Relaxed structures: Fm-3m Ag(110) on P63/mmc AgAlO2(10-10)

3 cells of Ag(110) on 1 of AgAlO2(10-10), with [1-10] along [1-210]; the film is strained by −0.2% and −0.6% in the plane and +0.5% along its normal. The learned potential PET-MAD placed the film on the substrate, for up to three pairs of terminations. DFT then relaxed up to 6 Å on each side of the interface, with the rest of the substrate held and the rest of the film rigid, and the same atoms of each slab alone.

The interface (Ag40Al16O32), relaxed in r2SCAN+rVV10:
88
Lattice="2.8692 0 0 0 12.2236 0 0 0 44.8" pbc="T T F"
Ag 0.002 3.053 6.787
O 2.868 0.948 6.968
O 2.867 5.158 6.968
Al 1.434 0.211 7.805
Al 1.434 5.895 7.804
O 2.868 7.041 8.507
Ag 0.001 9.167 8.508
O 2.868 11.29 8.508
Ag 1.435 3.055 9.384
O 1.435 0.957 9.493
O 1.434 5.152 9.493
Al 0 6.134 10.257
Al 2.869 12.2 10.257
Ag 1.436 9.167 11.044
O 1.435 7.079 11.073
O 1.434 11.254 11.073
O 0 0.942 11.914
Ag 0.001 3.056 11.89
O 2.869 5.169 11.914
Al 1.435 0 12.735
Al 1.435 6.112 12.735
O 0 7.065 13.564
Ag 0 9.168 13.564
O 0 11.27 13.564
O 1.435 0.954 14.392
Ag 1.435 3.056 14.392
O 1.435 5.158 14.392
Al 0 0 15.22
Al 0 6.112 15.22
O 1.435 7.065 16.048
Ag 1.435 9.168 16.048
O 1.435 11.27 16.048
O 0 0.954 16.877
Ag 0 3.056 16.877
O 0 5.158 16.877
Al 1.435 0 17.705
Al 1.435 6.112 17.705
O 0 7.065 18.533
Ag 0 9.168 18.533
O 0 11.27 18.533
O 1.435 0.954 19.361
Ag 1.435 3.056 19.361
O 1.435 5.158 19.361
Al 0 0 20.19
Al 0 6.112 20.19
O 1.433 7.061 21.014
O 1.433 11.275 21.014
Ag 1.435 9.168 21.058
O 2.867 0.964 21.853
O 2.867 5.149 21.854
Ag 0 3.057 21.97
Al 1.431 0.021 22.65
Al 1.431 6.093 22.65
O 2.864 7.087 23.446
O 2.864 11.251 23.447
Ag 0.003 9.169 23.622
O 1.43 0.945 24.358
O 1.43 5.171 24.36
Ag 1.447 3.058 24.713
Al 2.862 6.247 25.073
Al 2.862 12.093 25.072
O 1.427 6.987 25.942
O 1.427 11.355 25.943
Ag 1.789 9.171 26.608
Ag 0.602 3.06 27.69
Ag 0.632 7.079 28.136
Ag 0.632 11.265 28.136
Ag 2.05 1.157 29.309
Ag 2.05 4.964 29.309
Ag 2.074 9.172 29.459
Ag 0.608 3.061 30.836
Ag 0.601 7.072 30.872
Ag 0.601 11.273 30.872
Ag 2.035 1.049 32.294
Ag 2.035 5.072 32.294
Ag 2.031 9.172 32.294
Ag 0.599 3.061 33.732
Ag 0.599 7.135 33.732
Ag 0.599 11.21 33.732
Ag 2.038 1.024 35.161
Ag 2.038 5.098 35.161
Ag 2.038 9.173 35.161
Ag 0.601 3.061 36.662
Ag 0.601 7.136 36.662
Ag 0.601 11.21 36.662
Ag 2.034 1.024 37.996
Ag 2.034 5.098 37.996
Ag 2.034 9.173 37.996

The strained slab of Fm-3m Ag(110) alone (Ag24), relaxed in r2SCAN+rVV10:
24
Lattice="2.8692 0 0 0 12.2236 0 0 0 23.04" pbc="T T F"
Ag 0.584 3.064 6.531
Ag 0.584 7.139 6.531
Ag 0.584 11.213 6.531
Ag 2.021 1.027 7.866
Ag 2.021 5.101 7.866
Ag 2.021 9.176 7.866
Ag 0.586 3.063 9.365
Ag 0.586 7.138 9.365
Ag 0.586 11.212 9.365
Ag 2.02 1.025 10.794
Ag 2.02 5.1 10.794
Ag 2.02 9.175 10.794
Ag 0.584 3.062 12.246
Ag 0.584 7.137 12.246
Ag 0.584 11.211 12.246
Ag 2.023 1.025 13.675
Ag 2.023 5.1 13.675
Ag 2.023 9.174 13.675
Ag 0.587 3.063 15.176
Ag 0.587 7.137 15.176
Ag 0.587 11.212 15.176
Ag 2.019 1.025 16.509
Ag 2.019 5.1 16.509
Ag 2.019 9.174 16.509
